Relaxed structures from a DFT study of a 4-layer stack of GaS in AbbA BccB AbbA BccB stacking; sites lettered from the bottom, anions in capitals

They can include metastable forms, forms that only their symmetry keeps from distorting, and reference structures, such as a clean host or a free molecule. Many lattices were held, and may come from another functional.

A free-standing sheet (8 Ga and 8 S atoms), relaxed in r2SCAN+rVV10:
16
Lattice="3.0972 -1.7882 0 3.0972 1.7882 0 0 0 42" pbc="T T F"
S 0 0 7.046
Ga 2.065 0 8.123
Ga 2.065 0 10.56
S 0 0 11.636
S 2.065 0 14.822
Ga 4.13 0 15.897
Ga 4.13 0 18.335
S 2.065 0 19.41
S 0 0 22.59
Ga 2.065 0 23.665
Ga 2.065 0 26.102
S 0 0 27.178
S 2.065 0 30.364
Ga 4.13 0 31.439
Ga 4.13 0 33.877
S 2.065 0 34.954

A free-standing sheet (8 Ga and 8 S atoms), relaxed in rev-vdW-DF2:
16
Lattice="3.1181 -1.8002 0 3.1181 1.8002 0 0 0 43" pbc="T T F"
S 0 0 7.52
Ga 2.079 0 8.613
Ga 2.079 0 11.066
S 0 0 12.16
S 2.079 0 15.294
Ga 4.157 0 16.388
Ga 4.157 0 18.841
S 2.079 0 19.935
S 0 0 23.065
Ga 2.079 0 24.158
Ga 2.079 0 26.612
S 0 0 27.706
S 2.079 0 30.84
Ga 4.157 0 31.934
Ga 4.157 0 34.388
S 2.079 0 35.481

A free-standing sheet (8 Ga and 8 S atoms), relaxed in optB86b-vdW:
16
Lattice="3.1107 -1.796 0 3.1107 1.796 0 0 0 43" pbc="T T F"
S 0 0 7.547
Ga 2.074 0 8.642
Ga 2.074 0 11.091
S 0 0 12.187
S 2.074 0 15.304
Ga 4.148 0 16.399
Ga 4.148 0 18.848
S 2.074 0 19.943
S 0 0 23.056
Ga 2.074 0 24.152
Ga 2.074 0 26.601
S 0 0 27.697
S 2.074 0 30.813
Ga 4.148 0 31.909
Ga 4.148 0 34.358
S 2.074 0 35.454

A free-standing sheet (8 Ga and 8 S atoms), relaxed in LDA:
16
Lattice="3.059 -1.7661 0 3.059 1.7661 0 0 0 42" pbc="T T F"
S 0 0 7.324
Ga 2.039 0 8.407
Ga 2.039 0 10.816
S 0 0 11.9
S 2.039 0 14.916
Ga 4.079 0 16
Ga 4.079 0 18.41
S 2.039 0 19.493
S 0 0 22.506
Ga 2.039 0 23.59
Ga 2.039 0 26
S 0 0 27.084
S 2.039 0 30.1
Ga 4.079 0 31.184
Ga 4.079 0 33.593
S 2.039 0 34.676
